Relaxed surfaces of Ra3GeO5 (I4/mcm)

Miller indices refer to the conventional cell with roughly a = 7.4 Å, c = 11.7 Å. A slab's termination, or an adsorbate's site, needn't be the most stable one. Unless it was free, the lattice is the bulk crystal's, which may come from another functional.

A (101) slab (8 Ge, 40 O and 24 Ra atoms), relaxed in r2SCAN with the first 30 atoms held:
72
Lattice="7.9673 0 0 -0.7962 13.3084 0 0 0 28.6551" pbc="T T F"
Ra 6.175 2.539 12.31
Ra 1.793 9.193 12.31
O 4.776 4.883 12.474
O 0.394 11.538 12.474
Ra 2.191 3.113 12.736
Ge 3.984 6.44 12.736
Ra 5.776 9.767 12.736
Ge -0.398 13.094 12.736
O 2.248 6.245 12.998
O 5.834 12.9 12.998
Ra 7.488 6.124 13.161
Ra 3.106 12.778 13.161
O 1.19 0.488 14.149
O 4.776 7.142 14.149
O 4.382 1.932 14.328
O 0 8.586 14.328
O 7.573 3.376 14.506
O 3.192 10.03 14.506
Ra 4.861 4.394 15.494
Ra 0.479 11.048 15.494
O 2.133 4.273 15.657
O 5.719 10.927 15.657
Ra 6.573 0.751 15.919
Ge 0.398 4.079 15.919
Ra 2.191 7.406 15.919
Ge 3.984 10.733 15.919
O 7.573 5.635 16.181
O 3.192 12.289 16.181
Ra 2.589 1.325 16.345
Ra 6.175 7.98 16.345
O 7.132 13.19 8.429
O 6.514 7.572 8.61
O 3.099 0.987 8.671
Ra 0.525 2.197 8.811
O 1.243 8.878 9.248
Ra 4.127 9.106 9.167
O 5.63 2.475 9.402
Ra 1 11.959 9.517
Ge -0.482 8.628 9.619
Ge 3.901 2.152 9.679
O 3.036 3.713 9.766
Ra 5.651 5.277 9.768
O 6.599 10.137 9.908
Ra 5.181 12.813 9.87
Ra 1.65 5.987 9.991
O -0.098 4.48 10.924
O 3.648 10.811 10.977
O 4.09 7.393 11.234
O -0.374 7.773 11.187
O 3.911 1.424 11.312
O 0.532 0.879 11.351
O 0.471 9.095 17.343
O 3.85 9.64 17.304
O 0.292 3.125 17.421
O 4.756 2.745 17.468
O 4.48 6.038 17.731
O -0.062 13.015 17.678
O 5.75 0.381 18.747
Ra 2.732 4.531 18.664
Ra 6.372 11.014 18.785
Ra 6.698 5.241 18.887
O 1.346 6.806 18.889
Ge 4.864 1.89 19.036
Ge 0.48 8.366 18.976
Ra 2.585 11.867 19.138
O 6.719 8.044 19.253
O 3.139 1.641 19.407
Ra 0.254 1.413 19.488
Ra 3.857 8.321 19.844
O 5.836 2.946 20.046
O 1.283 9.531 19.984
O 4.421 10.637 20.226

A (101) slab (4 Ge, 20 O and 12 Ra atoms), relaxed in r2SCAN with the first 12 atoms held:
36
Lattice="7.5587 0 0 -3.7794 7.0139 0 0 0 28.4913" pbc="T T F"
O 4.774 2.853 12.819
O 0 4.977 12.998
O 6.565 0.088 13.176
Ra 2.395 4.231 14.164
O 0.994 1.888 14.328
Ge 0 0.452 14.589
Ra 3.779 0.452 14.589
O -2.785 6.031 14.851
Ra -1.384 3.687 15.015
O 6.565 0.816 16.003
O 3.779 2.941 16.181
O 0.994 5.066 16.36
O 1.22 5.823 8.094
Ge 0.225 4.423 8.332
O 1.191 2.993 8.568
Ra 3.773 4.496 8.597
Ra 2.376 0.661 8.771
O -0.925 4.8 9.614
O -3.502 6.708 9.807
O 4.646 2.183 9.949
Ra 1.5 6.45 10.95
O 2.771 3.993 11.167
Ge 3.744 2.527 11.418
Ra 0.014 2.558 11.49
O 2.695 1.108 11.568
Ra -2.34 5.728 12.015
O 2.883 0.052 17.127
Ra 1.513 2.292 17.53
Ge -0.081 5.605 17.672
Ra 3.642 5.48 17.751
O -1.262 4.311 17.899
Ra 5.365 1.74 18.387
O 0.841 6.061 19.088
O 0.359 0.564 19.202
O 3.184 2.312 19.557
Ra 2.47 0.19 20.491

A (112) slab (6 Ge, 30 O and 18 Ra atoms), relaxed in r2SCAN with the first 22 atoms held:
54
Lattice="7.9673 0 0 0 10.6896 0 0 0 27.8111" pbc="T T F"
Ra 2.191 0 11.924
Ra 6.175 0.715 11.924
Ra 6.175 4.63 11.924
Ra 2.191 5.345 11.924
O 0.549 2.672 12.146
O 7.573 6.611 13.189
O 7.573 9.423 13.189
Ra 4.861 8.017 13.376
O 2.133 8.017 13.579
O 4.382 0 13.906
Ge 0.398 2.672 13.906
O 4.382 5.345 13.906
Ge 0.398 8.017 13.906
O 6.63 2.672 14.232
Ra 3.902 2.672 14.436
O 1.19 1.266 14.622
O 1.19 4.078 14.622
O 0.247 8.017 15.665
Ra 6.573 0 15.887
Ra 6.573 5.345 15.887
Ra 2.589 6.059 15.887
Ra 2.589 9.975 15.887
Ra 2.246 5.975 8.182
Ra 2.246 10.06 8.182
O 4.115 8.017 8.259
O 3.076 1.311 9.388
O 3.076 4.034 9.388
Ra 0.431 2.672 9.476
O 5.752 2.672 9.71
O 0.38 5.497 9.813
O 0.38 10.538 9.813
Ge 4.022 2.672 9.978
Ge 4.007 8.017 10.014
O 2.215 8.017 10.156
Ra 7.468 8.017 10.411
O 4.677 6.62 10.83
O 4.677 9.415 10.83
O 3.919 2.672 11.753
O 4.762 8.017 16.069
O 4.185 1.236 16.994
O 4.185 4.109 16.994
O 6.61 2.672 17.504
Ra 1.215 2.672 17.619
Ge 4.891 2.672 17.773
Ge 4.988 8.017 17.819
O 1.459 5.379 18.219
O 1.459 10.655 18.219
O 5.873 6.585 18.312
O 5.873 9.449 18.312
Ra 0.436 8.017 18.485
O 3.355 8.017 18.531
O 4.201 2.672 19.401
Ra 3.671 0.009 19.457
Ra 3.671 5.336 19.457

A (111) slab (10 Ge, 50 O and 30 Ra atoms), relaxed in r2SCAN with the first 32 atoms held:
90
Lattice="10.6896 0 0 -5.3448 12.9696 0 0 0 28.0947" pbc="T T F"
O -2.672 8.527 11.989
O 2.672 1.984 12.116
Ra 2.672 10.473 12.264
O -1.266 6.001 12.39
O 6.611 6.001 12.39
Ra 0 0.489 12.83
Ra 5.345 0.489 12.83
Ge -2.672 6.974 12.83
Ge 2.672 6.974 12.83
O 1.266 7.947 13.27
O 4.078 7.947 13.27
Ra 8.017 3.475 13.396
O -2.672 11.964 13.544
O 2.672 5.421 13.671
O 0 3.181 14.047
O 5.345 3.181 14.047
Ra -0.715 9.666 14.047
Ra 6.059 9.666 14.047
O 8.017 0.94 14.424
O -2.672 7.368 14.551
Ra 2.672 2.886 14.698
O 1.266 11.384 14.825
O 4.078 11.384 14.825
Ra 0 5.873 15.265
Ra 5.345 5.873 15.265
Ge -2.672 12.357 15.265
Ge 2.672 12.357 15.265
O 1.266 0.361 15.705
O 4.078 0.361 15.705
Ra 2.672 8.859 15.831
O 8.017 4.378 15.978
O -2.672 10.805 16.106
Ra 0.075 2.486 8.449
O -2.354 7.349 8.374
Ge -2.601 9.009 8.352
Ra 2.812 5.455 8.591
O 6.562 9.715 8.612
O -1.236 9.999 8.593
O 8.348 1.161 8.724
O 0.146 4.899 9.115
Ra 4.557 11.565 9.232
Ra 0.715 11.871 9.227
O 5.239 5.656 9.414
O 2.658 3.009 9.5
Ra 7.885 5.089 9.621
O 2.545 9.909 9.681
O 1.27 0.549 10.014
O 4.134 0.471 10.25
Ge 2.723 1.49 10.412
Ge 8.09 1.553 10.419
Ra 0.246 8.195 10.442
Ra 5.238 7.961 10.586
O 6.784 2.631 10.896
O 9.542 2.435 10.958
Ra -2.688 11.135 10.965
O 2.634 6.617 11.086
O 2.566 12.961 11.227
Ra 4.679 4.127 11.576
O -0.005 10.697 11.575
O 5.299 10.842 11.592
Ra 0.716 4.296 11.698
Ra -0.716 2.066 16.397
Ra 6.011 2.235 16.518
O 0.046 8.49 16.503
O 5.35 8.635 16.52
O 2.779 6.37 16.867
O 2.711 12.715 17.008
O 1.148 3.926 17.137
Ra -2.657 8.196 17.13
O 3.906 3.73 17.199
Ra 0.107 11.37 17.508
Ge 2.6 4.809 17.675
Ge 7.967 4.872 17.682
Ra 5.099 11.136 17.653
O 6.556 5.891 17.845
O -1.27 5.813 18.081
O 2.799 9.422 18.414
Ra 2.804 1.273 18.474
O 8.032 3.352 18.595
O 5.45 0.705 18.68
Ra 4.63 7.461 18.867
Ra 0.788 7.766 18.862
O -0.146 1.462 18.98
O 2.341 5.201 19.371
Ra 7.877 0.907 19.504
O 6.58 9.332 19.502
O -1.217 9.616 19.482
Ra -0.075 3.876 19.646
Ge -2.744 10.322 19.743
O -2.991 11.983 19.721

A (213) slab (10 Ge, 50 O and 30 Ra atoms), relaxed in r2SCAN with the first 30 atoms held:
90
Lattice="7.9673 0 0 3.5855 16.5171 0 0 0 28.105" pbc="T T F"
Ge 4.78 0.692 11.808
Ra 6.573 8.95 11.808
O 0.796 3.286 12.449
Ge 4.78 5.881 13.091
Ra 6.573 14.139 13.091
O 3.988 9.876 13.34
Ra 10.556 14.833 13.262
O 5.572 4.344 13.449
O 3.045 5.802 13.407
O 4.629 0.27 13.516
Ra 8.284 5.753 13.605
O 8.764 8.475 13.732
O 1.345 0.163 13.948
Ra 9.243 11.196 13.859
O 3.988 12.606 14.015
O 5.572 7.074 14.124
O 6.515 11.147 14.057
Ra 6.971 2.117 14.202
Ra 2.987 2.811 14.373
Ge 4.78 11.069 14.373
O 8.764 13.664 15.014
Ra 2.987 7.999 15.656
Ge 4.78 16.258 15.656
Ra 6.971 8.693 15.827
O 8.37 3.736 15.905
O 5.572 14.721 16.014
O 11.012 16.18 15.972
O 4.629 10.647 16.081
Ra 8.284 16.131 16.17
O 5.178 2.335 16.297
O 1.515 0.101 7.94
O 6.626 0.819 7.912
Ge 0.273 1.245 8.197
Ra 5.926 10.685 8.195
Ra 9.961 9.872 8.334
Ra 4.072 1.698 8.527
O 4.152 12.615 8.544
O 7.303 5.684 8.633
Ra 4.804 6.634 8.618
O 8.444 12.357 8.742
O 4.363 4.077 8.915
O 2.003 7.174 8.869
O 7.452 8.548 8.908
O 0.806 2.57 9.116
Ra 6.089 14.344 9.096
Ra 10.29 14.576 9.204
Ge 8.249 6.985 9.274
O 4.238 9.465 9.577
Ge 8.32 11.981 10.47
Ra 6.516 3.889 10.635
Ra 2.413 4.499 10.658
O 6.586 11.838 10.749
O 7.56 16.03 10.725
O 9.185 10.482 10.831
O 8.286 6.704 11.042
O 4.334 14.601 10.981
Ra 3.901 11.838 11.142
O 6.5 0.809 11.432
O 3.931 2.193 11.37
O 4.899 6.305 11.352
O 9.117 13.223 11.427
Ra 1.303 0.839 11.459
Ra 2.593 8.196 11.762
O 9.207 10.189 16.314
O 2.052 1.074 16.421
Ra 5.658 4.93 16.463
O 2.956 5.11 16.526
O 8.341 6.436 16.536
Ge 1.248 4.93 16.895
Ra 7.274 12.517 17.075
Ra 3.286 13.197 17.059
O 5.21 7.553 17.756
Ge 9.235 9.955 18.104
Ra 7.976 1.921 18.32
O 2.191 8.486 18.453
O 7.519 9.713 18.49
O 1.157 4.592 18.619
O 5.285 12.699 18.631
Ra 3.773 2.408 18.662
O 10.067 11.352 18.71
O 8.179 14.671 18.677
Ra 4.686 10.193 18.832
O 5.473 4.793 19.071
Ra 7.321 6.795 19.135
Ra 3.452 6.279 19.22
Ge 9.493 15.524 19.355
O 5.709 0.683 19.478
O 11 14.801 19.48
O 1.917 0.88 19.562
Ra 5.63 14.961 19.998

A (100) slab (6 Ge, 30 O and 18 Ra atoms), relaxed in r2SCAN with the first 18 atoms held:
54
Lattice="7.5587 0 0 0 11.8171 0 0 0 26.2475" pbc="T T F"
Ra 1.384 0 11.739
Ra 6.174 5.909 11.739
O 6.565 1.886 12.13
O 0.994 4.022 12.13
O 0.994 7.795 12.13
O 6.565 9.931 12.13
O 3.779 0 13.124
Ge 0 2.954 13.124
Ra 3.779 2.954 13.124
O 3.779 5.909 13.124
Ge 0 8.863 13.124
Ra 3.779 8.863 13.124
O 0.994 1.886 14.118
O 6.565 4.022 14.118
O 6.565 7.795 14.118
O 0.994 9.931 14.118
Ra 6.174 0 14.508
Ra 1.384 5.909 14.508
Ra 2.644 0 8.101
Ra 4.915 5.909 8.101
O 5.005 2.082 8.486
O 2.553 3.826 8.486
O 2.553 7.991 8.486
O 5.005 9.735 8.486
O 0.461 0 9.238
O 7.098 5.909 9.238
Ra 0 2.954 9.399
Ge 3.779 2.954 9.384
Ra 0 8.863 9.399
Ge 3.779 8.863 9.384
O 2.969 1.71 10.361
O 4.59 4.199 10.361
O 4.59 7.619 10.361
O 2.969 10.107 10.361
Ra 5.276 0 10.644
Ra 2.283 5.909 10.644
Ra 2.283 0 15.604
Ra 5.276 5.909 15.604
O 4.59 1.71 15.887
O 2.969 4.199 15.887
O 2.969 7.619 15.887
O 4.59 10.107 15.887
Ra 0 2.954 16.848
Ra 0 8.863 16.848
Ge 3.779 2.954 16.864
Ge 3.779 8.863 16.864
O 7.098 0 17.009
O 0.461 5.909 17.009
O 2.553 2.082 17.762
O 5.005 3.826 17.762
O 5.005 7.991 17.762
O 2.553 9.735 17.762
Ra 4.915 0 18.147
Ra 2.644 5.909 18.147

A (310) slab (10 Ge, 50 O and 30 Ra atoms), relaxed in r2SCAN with the first 28 atoms held:
90
Lattice="11.8171 0 0 -5.9086 11.9514 0 0 0 27.8714" pbc="T T F"
Ra 5.909 11.395 11.865
Ra 5.909 7.49 12.101
O -1.886 11.889 12.112
O 1.886 11.889 12.112
Ge 2.954 1.195 12.741
Ge 8.863 1.195 12.741
O 4.022 2.453 13.369
O 7.795 2.453 13.369
Ra 0 6.851 13.38
Ra 0 2.946 13.616
O 4.022 6.604 13.873
O 7.795 6.604 13.873
Ra -2.954 9.561 13.936
O 0 9.561 13.936
Ra 2.954 9.561 13.936
O 5.909 9.561 13.936
O 1.886 0.566 13.998
O 9.931 0.566 13.998
Ra 5.909 4.225 14.255
Ra 5.909 0.32 14.492
O -1.886 4.718 14.502
O 1.886 4.718 14.502
Ge -2.954 5.976 15.131
Ge 2.954 5.976 15.131
O -1.886 7.233 15.76
O 1.886 7.233 15.76
Ra 5.909 11.632 15.77
Ra 5.909 7.727 16.006
Ra 8.156 5.05 7.842
O 5.28 5.106 7.866
O -1.296 4.775 8.536
Ge 3.967 5.783 8.647
Ra 6.171 9.396 8.624
O 3.985 7.49 8.992
O 2.552 4.97 9.096
O -2.16 9.192 9.057
O -5.466 11.774 9.122
O 1.947 9.554 9.204
Ra 8.291 0.478 9.322
O 5.788 0.368 9.436
O 7.812 3.132 9.411
Ra 0.047 6.626 9.43
Ra -2.74 11.787 9.421
Ra -0.05 2.773 9.618
O 7.888 6.956 9.782
Ra 5.423 2.865 10.048
Ge 3.008 8.616 10.162
Ge -2.941 8.303 10.345
O 4.403 9.484 10.756
O -4.074 9.472 11.084
Ra 0.002 10.204 11.141
O 1.962 1.873 11.442
O 2.193 7.693 11.401
O 9.971 1.804 11.49
Ra 8.807 4.625 11.535
O 0.06 4.815 11.479
O -1.72 7.77 11.503
O 5.587 4.889 11.646
Ra 2.856 4.789 11.91
Ra 3.052 2.382 15.961
O 0.322 2.282 16.225
Ra 8.918 2.546 16.336
O 5.849 2.356 16.392
O 3.947 5.298 16.429
O 7.754 5.367 16.381
O 1.72 11.352 16.368
O -2.193 11.43 16.471
Ra -0.002 8.918 16.73
O 4.074 9.65 16.787
O -4.403 9.638 17.115
Ge 2.941 10.82 17.526
Ge -3.008 10.507 17.709
Ra 0.485 4.305 17.823
O 9.838 0.215 18.089
Ra 5.958 4.397 18.254
Ra 5.862 0.545 18.442
O 0.121 6.803 18.436
O -1.904 4.039 18.46
Ra -2.382 6.693 18.55
Ra 2.74 7.336 18.451
O 5.466 7.349 18.75
O -1.947 9.569 18.668
O 3.357 2.201 18.775
O 2.16 9.93 18.815
O -3.985 11.633 18.879
Ge 1.942 1.388 19.224
Ra 5.646 9.727 19.247
O 7.205 2.396 19.335
O 0.628 2.065 20.005
Ra 9.57 2.121 20.03

A (211) slab (8 Ge, 40 O and 24 Ra atoms), relaxed in r2SCAN with the first 28 atoms held:
72
Lattice="7.9673 0 0 -2.7893 13.0371 0 0 0 28.4855" pbc="T T F"
Ra 1.276 7.843 11.966
O -1.452 8.029 12.049
O 1.19 4.788 12.134
Ra 2.191 1.808 12.183
Ge 4.78 8.326 12.183
O 4.776 0.134 12.82
O 4.629 9.931 12.904
O 4.382 3.615 12.996
O 1.345 10.337 13.087
O 3.988 7.096 13.172
Ra 6.573 5.423 13.808
Ge 1.194 11.942 13.808
O -0.394 2.443 13.857
O -0.541 12.239 13.942
Ra 4.699 12.425 14.025
Ra 2.589 5.13 14.46
O 0.796 7.231 14.621
Ra -0.997 9.331 14.781
Ra 4.861 2.036 15.216
O 2.133 2.222 15.3
Ge 0.398 2.52 15.433
Ra 2.987 9.038 15.433
O 1.986 12.019 15.384
O 5.572 7.365 16.07
O 0.247 4.124 16.154
O 5.178 10.846 16.246
O 4.931 4.53 16.337
O 7.573 1.29 16.422
Ra 6.205 4.271 8.05
O 4.849 6.264 8.202
Ra 2.584 7.731 8.342
Ra 0.461 0.292 8.781
O 5.774 0.438 8.894
Ge 4.196 1.167 8.9
Ra -1.542 8.252 9.121
O 5.424 10.688 9.196
O 4.37 2.847 9.394
O 1.109 5.916 9.506
O 1.014 9.311 9.701
O 3.015 0.294 9.832
O 0.519 3.026 9.884
Ge 0.413 4.657 10.546
O 3.96 8.191 10.612
Ra 3.134 11.061 10.569
O 6.621 4.919 10.666
Ra 3.911 5.174 10.848
Ra -0.8 11.069 11.18
O 0.149 0.051 11.326
Ra 6.251 2.08 11.56
Ge 4.709 6.155 17.031
O 2.965 6.39 17.064
O 0.28 9.642 17.139
Ra -0.489 12.507 17.095
Ra 0.263 6.679 17.349
Ra 3.326 12.316 17.699
O 4.316 1.316 17.88
Ra 2.49 3.355 18.008
O 3.012 9.565 18.148
Ra 5.664 9.278 18.525
O 5.374 6.351 18.648
Ge 1.311 9.742 18.644
Ra 6.432 3.713 18.894
O 1.086 11.417 19.161
O 0.895 4.957 19.283
O -2.493 11.816 19.533
O 1.632 1.312 19.644
O 0.821 8.355 19.574
Ge 0.262 0.403 20.006
O 4.081 3.704 20.09
Ra 2.85 6.266 20.142
O 6.774 1.164 20.387
Ra 4.107 1.055 20.504

A (301) slab (10 Ge, 50 O and 30 Ra atoms), relaxed in r2SCAN with the first 37 atoms held:
90
Lattice="7.5587 0 0 -3.7794 18.1241 0 0 0 29.399" pbc="T T F"
O 0 5.779 12.235
O 2.785 1.637 12.369
Ra 1.384 17.835 12.357
O 4.774 3.727 12.814
Ra 0 8.668 12.851
Ge 3.779 8.668 12.851
O -2.785 13.609 12.888
O 2.785 15.699 13.334
Ra -2.395 17.625 13.346
O 0 11.557 13.467
Ra 2.395 5.49 13.589
O 4.774 7.416 13.601
O 2.785 9.505 14.046
O 6.565 1.264 14.12
Ra 0 14.447 14.083
Ge 3.779 14.447 14.083
O 0.994 3.353 14.566
Ra 6.174 5.279 14.578
O 0 17.336 14.699
Ra 5.164 11.269 14.821
O 2.785 13.195 14.833
Ge 0 2.101 15.316
Ra 3.779 2.101 15.316
O -2.785 15.284 15.279
O 0.994 7.043 15.353
O -0.994 9.132 15.798
Ra 1.384 11.058 15.81
O 3.779 4.991 15.932
O 0.994 0.849 16.065
Ra 2.395 17.047 16.053
O 6.565 2.939 16.511
Ge 0 7.88 16.548
Ra 3.779 7.88 16.548
O -0.994 12.821 16.585
O 0.994 14.911 17.03
Ra -1.384 16.837 17.042
O 3.779 10.769 17.164
O 1.418 8.967 8.329
O -1.052 10.638 8.517
Ra 1.071 12.566 8.478
O 3.859 6.908 8.915
Ra 4.008 9.346 8.945
Ge 0.068 9.508 9.277
O -1.113 14.508 9.35
Ra 1.557 6.407 9.601
O 3.218 12.751 9.745
Ra 2.624 0.282 9.768
O 1.236 16.282 9.891
O -0.736 8.176 10.114
Ra 3.768 15.211 10.392
O 4.799 2.027 10.517
O 0.746 10.59 10.534
Ge -0.019 15.227 10.509
Ra 5.243 6.094 10.789
O 0.437 0.203 10.997
O 2.611 4.084 10.97
Ra -1.57 12.073 10.974
O 0.651 13.888 11.437
Ge 3.76 2.915 11.607
O -0.932 16.304 11.613
Ra -0.012 2.801 11.705
O 2.734 7.805 11.739
Ra 2.311 11.845 12.089
O 4.78 9.939 12.166
Ra 1.496 4.685 17.218
O -0.977 6.681 17.395
Ra 3.765 13.917 17.546
O 4.49 0.48 17.588
O 0.885 8.803 17.817
Ge -0.013 13.668 17.795
Ra 5.293 4.468 18.282
Ra -1.455 10.511 18.292
O 1.03 12.426 18.54
O 3.275 16.588 18.538
O 3.1 2.824 18.75
O 3.086 6.237 18.764
Ra 0.042 1.083 18.933
O -1.087 14.516 18.884
Ge 3.83 1.231 19.06
Ra 2.379 10.252 19.418
O 4.627 8.628 19.464
O 2.577 0.107 19.568
O 0.402 4.585 19.776
Ra 1.065 16.378 19.762
Ra -0.242 6.996 20.132
Ge 3.687 7.244 20.109
O 5.189 1.254 20.165
Ra 2.559 4.235 20.938
O 4.714 6.095 20.943
O 2.25 7.881 20.9
